Relaxed structures from a DFT study of the reaction Br* + H* → HBr(g) (recombinative desorption) at two neighbouring atoms of a step's edge (C-Br and C-H) on otherwise H-covered 4H-SiC(0001) with bilayer steps

They can include metastable forms and reference structures, such as a clean host or a free molecule. Learned potentials proposed many of the starting structures, and made any amorphous part.

A slab (BrC80H63Si80), relaxed in r2SCAN+rVV10 with the first 96 atoms held:
224
Lattice="12.2996 0 0 0 21.3035 0 0 0 20" pbc="T T F"
H 0 1.775 6
H 3.075 1.775 6
H 6.15 1.775 6
H 9.225 1.775 6
H 1.537 4.438 6
H 4.612 4.438 6
H 7.687 4.438 6
H 10.762 4.438 6
H 0 7.101 6
H 3.075 7.101 6
H 6.15 7.101 6
H 9.225 7.101 6
H 1.537 9.764 6
H 4.612 9.764 6
H 7.687 9.764 6
H 10.762 9.764 6
H 0 12.427 6
H 3.075 12.427 6
H 6.15 12.427 6
H 9.225 12.427 6
H 1.537 15.09 6
H 4.612 15.09 6
H 7.687 15.09 6
H 10.762 15.09 6
H 0 17.753 6
H 3.075 17.753 6
H 6.15 17.753 6
H 9.225 17.753 6
H 1.537 20.416 6
H 4.612 20.416 6
H 7.687 20.416 6
H 10.762 20.416 6
C 0 1.775 7.08
C 3.075 1.775 7.08
C 6.15 1.775 7.08
C 9.225 1.775 7.08
C 1.537 4.438 7.08
C 4.612 4.438 7.08
C 7.687 4.438 7.08
C 10.762 4.438 7.08
C 0 7.101 7.08
C 3.075 7.101 7.08
C 6.15 7.101 7.08
C 9.225 7.101 7.08
C 1.537 9.764 7.08
C 4.612 9.764 7.08
C 7.687 9.764 7.08
C 10.762 9.764 7.08
C 0 12.427 7.08
C 3.075 12.427 7.08
C 6.15 12.427 7.08
C 9.225 12.427 7.08
C 1.537 15.09 7.08
C 4.612 15.09 7.08
C 7.687 15.09 7.08
C 10.762 15.09 7.08
C 0 17.753 7.08
C 3.075 17.753 7.08
C 6.15 17.753 7.08
C 9.225 17.753 7.08
C 1.537 20.416 7.08
C 4.612 20.416 7.08
C 7.687 20.416 7.08
C 10.762 20.416 7.08
Si 0 0 7.707
Si 3.075 0 7.707
Si 6.15 0 7.707
Si 9.225 0 7.707
Si 1.537 2.663 7.707
Si 4.612 2.663 7.707
Si 7.687 2.663 7.707
Si 10.762 2.663 7.707
Si 0 5.326 7.707
Si 3.075 5.326 7.707
Si 6.15 5.326 7.707
Si 9.225 5.326 7.707
Si 1.537 7.989 7.707
Si 4.612 7.989 7.707
Si 7.687 7.989 7.707
Si 10.762 7.989 7.707
Si 0 10.652 7.707
Si 3.075 10.652 7.707
Si 6.15 10.652 7.707
Si 9.225 10.652 7.707
Si 1.537 13.315 7.707
Si 4.612 13.315 7.707
Si 7.687 13.315 7.707
Si 10.762 13.315 7.707
Si 0 15.978 7.707
Si 3.075 15.978 7.707
Si 6.15 15.978 7.707
Si 9.225 15.978 7.707
Si 1.537 18.641 7.707
Si 4.612 18.641 7.707
Si 7.687 18.641 7.707
Si 10.762 18.641 7.707
C 0 0.004 9.545
C 3.075 0.003 9.546
C 6.15 0.003 9.546
C 9.225 0.004 9.545
C 1.538 2.646 9.578
C 4.612 2.645 9.578
C 7.687 2.646 9.578
C 10.762 2.647 9.578
C 0 5.295 9.601
C 3.076 5.294 9.598
C 6.149 5.294 9.598
C 9.225 5.295 9.601
C 1.538 7.967 9.603
C 4.612 7.98 9.622
C 7.687 7.967 9.604
C 10.762 7.967 9.603
C 0.002 10.642 9.612
C 9.223 10.642 9.612
C 3.074 10.653 9.622
C 6.151 10.653 9.622
C 1.526 13.329 9.577
C 4.612 13.323 9.598
C 7.698 13.329 9.577
C 10.762 13.32 9.595
C 3.074 15.995 9.6
C 6.15 15.995 9.6
C 9.227 15.997 9.599
C 12.298 15.997 9.599
C 1.537 18.676 9.649
C 4.612 18.675 9.649
C 7.688 18.676 9.649
C 10.762 18.677 9.649
Si 0 1.753 10.172
Si 3.075 1.752 10.172
Si 6.15 1.752 10.172
Si 9.225 1.753 10.172
Si 1.537 4.396 10.228
Si 4.612 4.395 10.228
Si 7.687 4.396 10.228
Si 10.762 4.397 10.23
Si 0 7.063 10.234
Si 3.073 7.061 10.233
Si 6.152 7.061 10.233
Si 9.225 7.063 10.234
Si 10.762 9.743 10.245
Si 0.001 12.431 10.203
Si 3.057 12.45 10.203
Si 6.168 12.45 10.203
Si 9.223 12.431 10.203
Si 1.534 15.101 10.209
Si 4.612 15.102 10.216
Si 7.69 15.101 10.209
Si 10.762 15.101 10.214
Si -0.001 17.772 10.244
Si 3.074 17.77 10.244
Si 6.15 17.771 10.244
Si 9.225 17.772 10.244
Si 1.539 9.742 10.252
Si 7.686 9.742 10.253
Si 4.612 9.772 10.265
Si 1.537 20.493 10.256
Si 4.612 20.493 10.256
Si 7.687 20.493 10.256
Si 10.762 20.494 10.255
H 0.011 12.467 11.695
H 2.97 12.536 11.675
H 6.255 12.536 11.675
H 9.213 12.467 11.695
H 1.534 15.083 11.699
H 4.613 15.096 11.706
H 7.691 15.083 11.7
H 10.762 15.093 11.704
H 0 17.737 11.736
H 3.074 17.736 11.736
H 6.151 17.736 11.736
H 9.225 17.737 11.736
C -0.001 1.579 12.047
C 3.074 1.579 12.047
C 6.15 1.579 12.047
C 9.226 1.579 12.047
C 1.535 4.28 12.115
C 4.612 4.279 12.115
C 7.69 4.28 12.115
C 10.762 4.286 12.117
C -0.001 6.984 12.121
C 3.07 6.96 12.114
C 6.155 6.96 12.114
C 9.226 6.984 12.121
C 1.543 9.619 12.13
C 7.682 9.619 12.13
C 10.762 9.63 12.121
C 4.612 9.571 12.174
Si 1.537 0.511 12.345
Si 4.612 0.511 12.346
Si 7.688 0.511 12.346
Si 10.762 0.51 12.345
H 10.762 10.643 12.547
H 1.56 10.628 12.565
H 7.666 10.628 12.565
Si 3.074 3.352 12.718
Si 6.151 3.352 12.718
Si 9.227 3.353 12.718
Si 12.298 3.353 12.718
Si 1.531 6.066 12.732
Si 4.612 6.065 12.731
Si 7.694 6.066 12.732
Si 10.762 6.077 12.734
Si 3.05 8.713 12.774
Si 6.175 8.713 12.774
Si 9.228 8.76 12.754
Si 12.297 8.76 12.754
Br 4.612 11.204 13.343
H 1.537 21.194 13.696
H 4.612 21.194 13.697
H 7.688 21.194 13.697
H 10.763 21.192 13.696
H 0 3.343 14.209
H 3.074 3.344 14.208
H 6.151 3.345 14.208
H 9.225 3.343 14.209
H 1.535 6.078 14.223
H 4.613 6.085 14.222
H 7.69 6.079 14.223
H 10.762 6.085 14.226
H 9.232 8.761 14.244
H 12.293 8.761 14.244
H 3.06 8.689 14.259
H 6.165 8.689 14.259
